Relaxed structures: amorphous SiO2/HfO2 with an oxide layer of 50% Al and 50% Te

Each slab has the added oxide between SiO2 below and HfO2 above. Learned potentials melted, quenched and relaxed it. DFT then relaxed only its middle, for up to 12 steps.

A slab (Al4Hf24O110Si24Te4), relaxed in r2SCAN:
166
Lattice="10.5 0 0 0 10.5 0 0 0 29" pbc="T T F"
O 8.124 0.929 5.114
O 9.106 3.44 5.315
O 7.974 6.078 5.258
O 7.489 8.835 5.332
O 5.513 0.102 5.428
O 0.269 1.223 5.386
Si 9.298 1.867 5.753
Si 7.098 10.354 5.776
O 2.879 0.58 5.927
O 4.642 2.486 6.019
Si 8.251 4.642 6.037
Si 7.268 7.373 6.012
O 5.643 7.14 6.052
O 6.774 4.021 6.237
O 1.047 9.253 6.191
Si 1.318 0.357 6.307
Si 4.408 0.924 6.311
O 4.247 4.987 6.274
O 2.831 7.26 6.371
Si 5.257 3.793 6.706
Si 4.265 6.544 6.694
Si 1.547 7.996 7.097
O 7.22 0.104 7.388
O 9.171 1.807 7.373
O 9.016 5.047 7.426
O 0.276 7.023 7.38
O 8.074 7.434 7.445
O 1.049 0.831 7.844
O 4.71 0.629 7.901
Si 9.333 6.546 8
O 5.75 8.758 8.205
O 5.366 3.629 8.318
O 4.401 6.579 8.316
Si 6.03 10.327 8.442
Si 10.263 1.562 8.525
O 2.059 8.61 8.505
O 0.232 3.118 8.703
O 2.837 3.448 8.878
Si 5.269 7.58 9.215
Si 4.315 3.414 9.521
O 9.204 6.534 9.601
Si 1.433 3.518 9.651
O 6.49 0.379 9.913
O 6.516 6.847 9.89
O 9.827 1.071 10.002
Si 2.599 8.512 10.034
O 1.164 5.016 10.162
O 4.188 8.225 10.235
O 4.276 2.079 10.462
O 4.51 4.645 10.543
Si 7.982 7.005 10.569
O 1.787 7.387 10.841
O 1.393 2.468 10.902
O 8.254 8.576 10.868
O 2.322 9.852 10.877
Si 6.81 1.088 11.38
Si 0.024 1.681 11.37
Si 1.544 5.93 11.407
O 7.234 2.643 11.465
O 7.969 6.26 11.974
Si 4.2 1.796 12.071
Si 4.249 4.746 12.133
O 7.939 0.217 12.2
O 0.454 0.431 12.297
O 5.494 0.888 12.337
O 9.751 2.676 12.329
O 2.707 5.265 12.306
Si 7.869 9.112 12.35
Si 1.934 10.283 12.383
O 0.333 6.046 12.505
O 5.26 5.781 12.729
O 2.979 0.97 12.759
O 4.28 3.254 12.81
Al 8.207 3.27 12.834
O 6.396 8.62 12.803
Al 5.742 7.199 13.52
O 8.932 8.454 13.45
Al 8.512 6.477 13.621
O 1.731 9.166 13.551
O 8.921 4.696 13.748
O 7.404 2.528 14.245
Te 0.447 5.202 14.219
O 7.088 6.717 14.654
O 1.839 6.412 14.813
Hf 0.176 8.714 14.764
O 9.883 6.649 14.859
O 4.657 7.267 14.897
O 10.056 0.132 15.097
Te 0.461 1.79 15.09
O 5.596 4.355 15.509
Te 6.161 2.572 15.614
Hf 3.044 7.442 16.012
Te 7.461 9.351 16.04
O 1.954 1.285 16.081
O 9.954 2.792 16.31
Hf 6.022 6.124 16.275
O 1.314 8.67 16.427
O 9.139 8.589 16.464
O 3.833 9.161 16.677
O 7.307 2.799 17.037
O 6.378 8.151 16.997
O 4.061 6.282 17.274
O 7.418 0.059 17.423
O 7.512 5.451 17.534
Hf 2.457 10.45 17.572
Hf 8.955 3.721 17.908
O 4.392 0.64 18.03
O 0.452 0.01 18.08
Hf 10.099 8.561 18.346
O 4.096 3.671 18.407
Hf 4.817 8.954 18.531
O 0.378 3.63 18.645
O 0.529 6.857 18.572
O 8.87 2.166 19.111
O 8.442 7.879 19.06
O 2.939 9.107 19.144
Hf 4.132 5.457 19.228
O 5.493 7.16 19.218
O 2.236 1.388 19.269
Hf 7.442 0.719 19.375
Hf 4.221 2.031 19.426
Hf 7.385 6.292 19.433
Hf 0.267 1.438 19.458
Al 0.56 5.32 19.452
O 6.128 2.066 19.748
O 9.161 5.028 19.695
O 5.907 4.808 19.922
O 2.272 5.01 19.908
O 5.983 9.838 19.858
O 9.356 10.195 19.857
O 0.572 0.735 21.472
O 4.072 0.742 21.468
O 7.572 0.742 21.471
O 0.576 5.985 21.476
O 4.073 5.994 21.473
O 7.572 5.995 21.476
O 0.575 3.459 21.666
O 4.073 3.467 21.669
O 7.576 3.469 21.664
O 0.573 8.709 21.657
O 4.074 8.716 21.671
O 7.572 8.716 21.669
Hf 2.323 4.581 21.958
Hf 5.824 4.585 21.954
Hf 9.327 4.583 21.957
Hf 2.322 9.829 21.95
Hf 5.822 9.833 21.956
Hf 9.324 9.832 21.951
Hf 0.573 1.992 23.057
Hf 4.072 1.994 23.054
Hf 7.573 1.998 23.053
Hf 0.573 7.247 23.055
Hf 4.072 7.245 23.06
Hf 7.572 7.248 23.06
O 2.322 0.7 23.422
O 5.82 0.704 23.425
O 9.322 0.702 23.424
O 2.326 5.952 23.43
O 5.821 5.954 23.428
O 9.323 5.954 23.429
O 2.321 3.141 23.486
O 5.825 3.145 23.479
O 9.323 3.144 23.483
O 2.318 8.394 23.481
O 5.823 8.396 23.488
O 9.327 8.396 23.48

A slab (Al4Hf24O110Si24Te4), relaxed in r2SCAN:
166
Lattice="10.5 0 0 0 10.5 0 0 0 29" pbc="T T F"
O 7.371 4.934 5.118
O 4.651 5.591 5.09
O 2.756 3.813 5.326
O 6.246 7.569 5.305
O 1.428 1.684 5.365
O 9.384 2.866 5.36
O 9.777 0.232 5.63
Si 6.162 5.963 5.607
O 4.251 1.66 5.792
Si 10.389 1.69 5.934
Si 8.045 3.649 5.947
Si 3.29 5.213 5.909
O 2.093 6.323 5.921
O 6.211 10.37 5.931
Si 2.782 2.344 6.014
O 6.855 2.518 5.97
O 8.3 8.687 6.078
O 0.492 8.458 6.268
Si 6.706 8.83 6.251
Si 5.757 1.38 6.405
Si 9.676 9.382 6.513
Si 1.117 7.121 6.96
O 6.214 5.723 7.213
O 8.59 4.231 7.386
O 3.717 4.89 7.439
O 10.267 6.33 7.446
O 10.495 1.789 7.565
O 2.528 2.356 7.633
O 6.161 8.542 7.748
O 5.701 1.542 8.018
O 9.468 9.701 8.084
Si 9.78 4.975 8.212
Si 5.046 5.304 8.245
O 2.06 7.514 8.231
O 0.676 4.146 8.25
Si 1.121 2.605 8.407
O 5.537 4.021 9.093
O 4.768 6.638 9.107
Si 5.538 8.067 9.124
Si 5.862 2.456 9.364
O 4.567 9.301 9.544
O 9.265 5.241 9.721
O 0.964 9.382 9.694
Si 9.885 9.743 9.65
Si 1.675 7.915 9.767
O 1.125 2.204 9.933
O 7.375 2.277 9.928
O 9.379 0.64 10.293
O 0.835 6.678 10.334
O 6.642 7.907 10.299
O 4.933 1.991 10.608
O 9.261 8.601 10.628
Si 7.982 1.158 10.93
Si 10.256 5.659 10.947
O 2.83 8.09 10.889
Si 3.863 9.32 11.01
O 6.953 10.414 11.009
O 3.156 0.235 11.285
Si 1.169 2.861 11.412
O 0.511 4.342 11.497
Si 6.627 8.938 11.548
Si 3.795 1.679 11.695
O 2.772 2.939 11.707
O 9.459 6.458 12.112
O 5.07 8.979 12.09
Si 9.262 8.081 12.176
O 8.096 1.701 12.439
O 0.473 1.87 12.425
O 7.71 8.434 12.655
O 10.284 8.793 13.173
O 4.2 1.474 13.261
O 7.731 3.909 13.711
O 2.715 8.638 13.705
Si 8.01 2.271 13.945
Al 0.442 1.772 14.129
O 3.18 5.747 14.079
Te 3.979 7.479 14.407
Al 1.062 8.912 14.367
O 1.347 0.277 14.644
O 7.051 6.542 14.625
O 9.373 2.032 14.738
O 1.718 2.935 14.684
O 6.774 1.708 14.835
Hf 3.157 1.315 14.894
Te 6.49 4.755 14.855
Al 2.801 4.32 15.079
O 6.136 9.246 15.16
O 0.92 7.643 15.555
Te 7.677 8.252 15.565
O 3.971 3.058 15.731
O 4.135 0.162 16.147
Hf 6.165 0.563 16.342
O 3.541 7.79 16.262
O 7.366 4.328 16.387
O 2.857 5.199 16.598
Al 1.89 6.842 16.756
O 7.865 10.116 16.882
O 7.065 7.588 17.204
O 5.702 2.254 17.713
Hf 3.917 3.623 17.743
Te 0.122 3.898 17.855
O 8.637 2.383 18.012
O 1.97 2.971 18.014
Hf 3.524 9.328 17.968
O 2.18 0.235 18.069
O 1.021 5.646 18.078
O 5.36 4.956 18.241
O 1.931 7.934 18.202
O 5.528 10.131 18.277
Hf 7.206 3.838 18.421
O 8.979 4.98 18.422
Hf 7.55 9.101 18.659
O 9.294 8.234 18.953
O 4.095 7.861 19.325
O 3.876 2.571 19.517
Hf 1.981 1.446 19.582
O 0.11 3.023 19.595
Hf 5.425 1.266 19.659
Hf 5.337 6.405 19.728
Hf 1.941 6.615 19.718
Hf 8.986 1.593 19.79
Hf 8.82 6.523 19.758
O 6.918 7.67 19.858
O 7.039 2.579 20.01
O 7.42 0.09 20.083
O 3.648 0.139 20.185
O 0.149 0.459 20.156
O 7.138 5.229 20.16
O 3.487 5.412 20.158
O 0.164 5.858 20.345
O 8.899 1.366 21.849
O 1.896 1.365 21.856
O 5.39 1.363 21.85
O 1.896 6.613 21.853
O 5.393 6.614 21.853
O 8.897 6.617 21.85
O 1.894 4.091 22.046
O 5.391 4.093 22.042
O 8.893 4.095 22.043
O 1.896 9.34 22.044
O 5.392 9.342 22.049
O 8.896 9.346 22.044
Hf 0.143 5.211 22.336
Hf 3.642 5.212 22.338
Hf 7.143 5.211 22.336
Hf 0.147 10.462 22.337
Hf 3.644 10.461 22.342
Hf 7.144 10.46 22.335
Hf 1.893 2.627 23.438
Hf 5.392 2.626 23.431
Hf 8.893 2.625 23.431
Hf 1.894 7.876 23.436
Hf 5.394 7.875 23.437
Hf 8.895 7.878 23.433
O 0.144 1.337 23.808
O 3.645 1.338 23.811
O 7.145 1.336 23.801
O 0.144 6.588 23.804
O 3.643 6.586 23.808
O 7.145 6.587 23.805
O 0.141 3.778 23.862
O 3.644 3.779 23.864
O 7.141 3.776 23.858
O 0.144 9.029 23.862
O 3.642 9.028 23.868
O 7.144 9.027 23.861

A slab (Al4Hf24O110Si24Te4), relaxed in r2SCAN:
166
Lattice="10.5 0 0 0 10.5 0 0 0 30" pbc="T T F"
O 0.847 8.879 5.454
O 0.932 1.259 5.669
O 0.265 6.257 5.781
O 2.784 7.264 5.796
Si 1.23 7.497 6.224
Si 0.783 10.255 6.305
O 1.045 3.868 6.374
O 8.918 4.305 6.443
O 5.348 8.243 6.406
O 4.71 5.647 6.534
Si 10.377 4.962 6.687
Si 4.135 7.156 6.653
Si 1.398 2.364 6.798
O 9.794 10.191 6.901
O 8.168 1.87 7.024
O 2.973 2.084 7.1
O 4.761 0.127 7.19
O 6.418 3.913 7.221
O 2.071 10.156 7.323
Si 7.937 3.423 7.398
O 7.31 9.97 7.406
Si 5.804 9.42 7.474
Si 8.584 0.428 7.648
Si 3.33 0.616 7.729
Si 5.347 4.935 7.849
O 1.03 7.616 7.853
O 0.608 2.029 8.179
O 10.328 5.417 8.25
O 3.703 7.353 8.212
O 4.253 4.157 8.759
O 5.888 6.121 8.871
O 8.192 3.64 8.971
Si 0.256 6.779 9.018
O 5.713 8.797 8.978
O 9.165 0.664 9.17
O 3.46 0.611 9.337
Si 4.938 7.411 9.268
Si 10.485 1.493 9.56
O 9.423 7.563 9.619
Si 3.95 3.814 10.347
O 1.264 6.61 10.259
O 1.087 0.687 10.416
Si 8.812 3.712 10.446
O 10.11 2.761 10.455
Si 2.641 1.121 10.609
O 2.743 2.741 10.551
O 4.674 7.434 10.836
O 9.397 5.074 11.031
O 5.223 3.175 11.112
O 3.453 5.154 11.095
Si 9.098 8.131 11.132
O 8.019 9.329 11.166
O 7.751 3.272 11.55
O 0.117 8.506 11.696
Si 1.12 7.22 11.764
O 6.578 1.038 11.904
Si 3.858 6.512 11.867
O 3.17 0.389 11.952
O 9.278 0.782 12.136
Si 6.382 2.654 12.117
Si 7.835 0.055 12.226
O 8.541 7.042 12.229
O 2.607 7.465 12.311
Si 9.4 5.668 12.561
O 0.453 6.159 12.782
Te 10.488 1.883 13.134
O 4.667 6.097 13.162
O 6.176 3.073 13.65
O 7.586 10.023 13.725
O 0.926 0.284 13.796
O 9.01 4.788 13.803
Te 2.836 0.252 13.864
O 3.082 2.038 14.076
O 9.314 2.02 14.527
O 0.77 3.611 14.562
O 6.018 7.763 14.615
Si 5.06 6.477 14.689
Si 6.321 3.63 15.221
Al 9.423 3.713 15.287
O 5.704 5.142 15.287
Te 9.436 7.897 15.279
Hf 6.567 9.5 15.277
Te 2.443 3.882 15.355
O 3.787 6.938 15.569
O 7.77 3.644 15.838
O 4.891 10.307 16.034
O 5.367 2.69 16.132
O 10.347 9.271 16.103
O 9.531 6.379 16.316
O 7.958 8.562 16.324
O 1.742 5.336 16.488
O 2.416 2.651 16.716
O 2.351 10.259 16.686
O 7.17 0.438 16.809
Al 5.59 1.251 17.002
O 10.211 3.731 16.959
O 10.474 1.167 17.242
Al 1.686 1.194 17.321
Hf 2.969 6.779 17.36
Al 3.839 9.899 17.415
Hf 9.03 10.329 17.461
Hf 0.085 5.538 17.85
O 1.112 7.329 18.085
O 3.998 8.38 18.258
O 4.433 0.839 18.358
O 3.754 5.456 18.479
O 9.294 8.787 18.725
O 8.698 1.424 18.813
Hf 10.309 2.761 18.818
O 9.069 4.691 18.897
O 1.645 1.673 19.085
O 1.206 4.45 19.279
Hf 0.581 8.313 19.948
O 2.128 9.642 19.976
Hf 3.28 1.163 20.197
Hf 2.984 4.996 20.236
O 7.158 6.728 20.174
O 7.131 10.168 20.308
O 6.835 3.267 20.404
Hf 7.937 4.95 20.438
O 2.075 6.965 20.422
Hf 3.688 8.27 20.364
Hf 8.125 8.469 20.417
Hf 7.806 1.557 20.549
O 3.788 3.062 20.605
O 9.558 2.903 20.783
O 9.778 6.878 20.761
O 4.478 6.483 20.871
O 9.87 9.761 20.903
O 4.472 10.105 20.863
O 8.509 1.327 22.447
O 3.262 1.329 22.45
O 3.257 4.821 22.452
O 8.506 4.821 22.454
O 3.26 8.32 22.453
O 8.508 8.318 22.452
O 0.534 1.324 22.647
O 5.786 1.322 22.642
O 5.783 4.821 22.649
O 0.534 8.32 22.65
O 5.784 8.321 22.647
O 0.532 4.823 22.655
Hf 4.668 3.071 22.935
Hf 9.919 3.072 22.939
Hf 4.669 6.57 22.936
Hf 9.919 6.572 22.942
Hf 4.672 10.072 22.936
Hf 9.922 10.072 22.934
Hf 2.006 1.323 24.034
Hf 7.256 1.323 24.031
Hf 2.005 4.821 24.039
Hf 7.254 4.821 24.037
Hf 2.005 8.32 24.037
Hf 7.254 8.32 24.035
O 3.297 3.071 24.409
O 8.548 3.071 24.411
O 3.297 6.571 24.407
O 8.546 6.572 24.412
O 3.3 10.074 24.406
O 8.548 10.075 24.401
O 0.857 3.07 24.466
O 6.107 3.071 24.46
O 0.857 6.574 24.47
O 6.106 6.572 24.463
O 0.859 10.073 24.46
O 6.109 10.074 24.46
